Relaxed point defects in NaAlTe2 (I4/mcm)

Each is one defect in a periodic cell, named by the atoms that it adds and removes. Nearby atoms may have rearranged, and its site needn't be the most stable one. Unless it was free, the lattice is the bulk crystal's, which may come from another functional.

One Te vacancy (Al12Na12Te23, charge +2), loosely relaxed in r2SCAN+rVV10:
47
Lattice="-8.1997 8.1997 0 8.1997 8.1997 0 4.0998 4.0998 -10.2342" pbc="T T T"
Te 2.558 6.654 -10.223
Te 2.707 15.014 -10.21
Al 0.042 12.343 -8.552
Al 8.148 12.251 -8.589
Na -0.211 8.298 -8.541
Na -3.999 12.084 -8.54
Na 4.026 12.496 -8.485
Na 0.184 16.325 -8.472
Al 4.145 16.442 -8.522
Al 3.392 7.481 -7.946
Te 1.451 5.565 -6.968
Te 5.552 6.745 -6.773
Te 2.66 9.648 -6.791
Te -1.378 10.919 -6.814
Te 6.785 10.876 -6.798
Te 1.471 13.769 -6.841
Te 5.567 15.014 -6.825
Te 2.721 17.872 -6.828
Al 0.051 4.144 -5.157
Al -4.071 8.229 -5.124
Al 4.143 8.244 -5.09
Na 0.063 8.396 -5.145
Al 0.054 12.349 -5.111
Na -3.9 12.363 -5.139
Na 4.152 12.492 -5.087
Na 0.201 16.448 -5.084
Te 1.482 2.703 -3.453
Te -1.401 5.574 -3.464
Te -2.626 9.673 -3.454
Te 2.708 6.811 -3.408
Te 5.591 9.677 -3.357
Te 1.481 10.926 -3.405
Te -1.365 13.776 -3.405
Te 2.719 15.021 -3.371
Al -0.678 3.423 -2.271
Na -0.067 8.419 -1.76
Na -3.88 12.237 -1.754
Al 4.104 8.197 -1.673
Al -4.034 8.267 -1.69
Al 0.034 12.329 -1.707
Na 3.907 12.41 -1.686
Na 0.109 16.206 -1.684
Te 5.436 6.679 -0.004
Te -2.589 6.814 -0.003
Te 2.584 9.539 -0.015
Te -5.494 9.706 -0.005
Te 1.473 13.765 -0.018

One Te vacancy (Al12Na12Te23), relaxed in r2SCAN+rVV10:
47
Lattice="-8.1997 8.1997 0 8.1997 8.1997 0 4.0998 4.0998 -10.2342" pbc="T T T"
Te 2.472 6.562 -10.197
Te 1.473 10.936 -10.233
Te 2.702 15.007 -10.205
Al 4.144 8.242 -8.886
Na 4.082 4.154 -8.521
Na 0.057 8.177 -8.521
Al 8.102 12.204 -8.493
Al 0.027 12.326 -8.512
Na 4.019 12.378 -8.465
Na 0.078 16.316 -8.465
Al 4.143 16.436 -8.51
Te 5.531 6.834 -7.008
Te 2.728 9.63 -7.016
Te 1.37 5.462 -6.84
Te -1.407 10.893 -6.808
Te 1.465 13.759 -6.822
Te 5.552 14.987 -6.798
Te 2.69 17.851 -6.807
Te 6.738 10.832 -6.685
Al 4.106 8.213 -5.255
Na 4.1 4.166 -5.151
Al -4.1 8.204 -5.109
Na 0.059 8.197 -5.148
Na 8.201 8.221 -5.095
Al 0.027 12.323 -5.122
Na 4.127 12.288 -5.092
Al 0.008 4.103 -4.993
Te 2.66 6.773 -3.541
Te 5.492 9.585 -3.456
Te -2.639 9.666 -3.466
Te 1.451 10.893 -3.422
Te -1.406 13.752 -3.429
Te 2.694 14.992 -3.367
Te 1.417 2.75 -3.212
Te -1.354 5.509 -3.219
Al 4.037 8.14 -1.762
Na -0.085 8.309 -1.784
Na -4.006 12.229 -1.78
Al -4.051 8.252 -1.721
Na 8.173 8.265 -1.705
Al 0.018 12.321 -1.715
Na 4.169 12.271 -1.704
Al 0.015 4.115 -1.332
Te 5.311 6.617 -0.011
Te 2.521 9.423 -0.009
Te -5.469 9.669 0
Te 1.456 13.751 -0.023

One Te vacancy (Al12Na12Te23, charge +1, atomic moments summing to 0.3 μB), relaxed in r2SCAN+rVV10:
47
Lattice="-8.1997 8.1997 0 8.1997 8.1997 0 4.0998 4.0998 -10.2342" pbc="T T T"
Te 2.513 6.608 -10.187
Te 2.709 15.015 -10.204
Al 3.991 8.087 -8.612
Na -0.069 8.223 -8.51
Na -4.068 12.226 -8.51
Al 8.114 12.215 -8.506
Al 0.036 12.335 -8.522
Na 4.018 12.46 -8.467
Na 0.158 16.319 -8.463
Al 4.146 16.441 -8.507
Te 1.385 5.482 -6.86
Te 5.537 6.794 -6.923
Te 2.695 9.64 -6.932
Te -1.398 10.899 -6.814
Te 1.468 13.766 -6.824
Te 5.554 14.988 -6.801
Te 2.693 17.854 -6.807
Te 6.731 10.825 -6.731
Al 4.104 8.209 -5.179
Al 0.005 4.099 -5.066
Na 4.123 4.16 -5.148
Al -4.094 8.207 -5.113
Na 0.052 8.23 -5.146
Na 8.227 8.234 -5.092
Al 0.034 12.329 -5.123
Na 4.141 12.327 -5.091
Te 2.653 6.765 -3.494
Te -2.635 9.669 -3.469
Te 5.51 9.606 -3.433
Te 1.459 10.901 -3.425
Te -1.397 13.759 -3.432
Te 2.698 15 -3.365
Te 1.435 2.721 -3.294
Te -1.385 5.526 -3.304
Na -0.092 8.403 -1.774
Na -3.901 12.211 -1.772
Al 4.05 8.15 -1.75
Al -4.044 8.259 -1.715
Al 0.024 12.327 -1.719
Na 4.042 12.321 -1.721
Na 0.025 16.34 -1.722
Al -0.15 3.952 -1.607
Te 5.366 6.655 -0.01
Te -2.609 6.833 -0.002
Te 2.557 9.472 -0.011
Te -5.474 9.686 -0.001
Te 1.463 13.755 -0.02
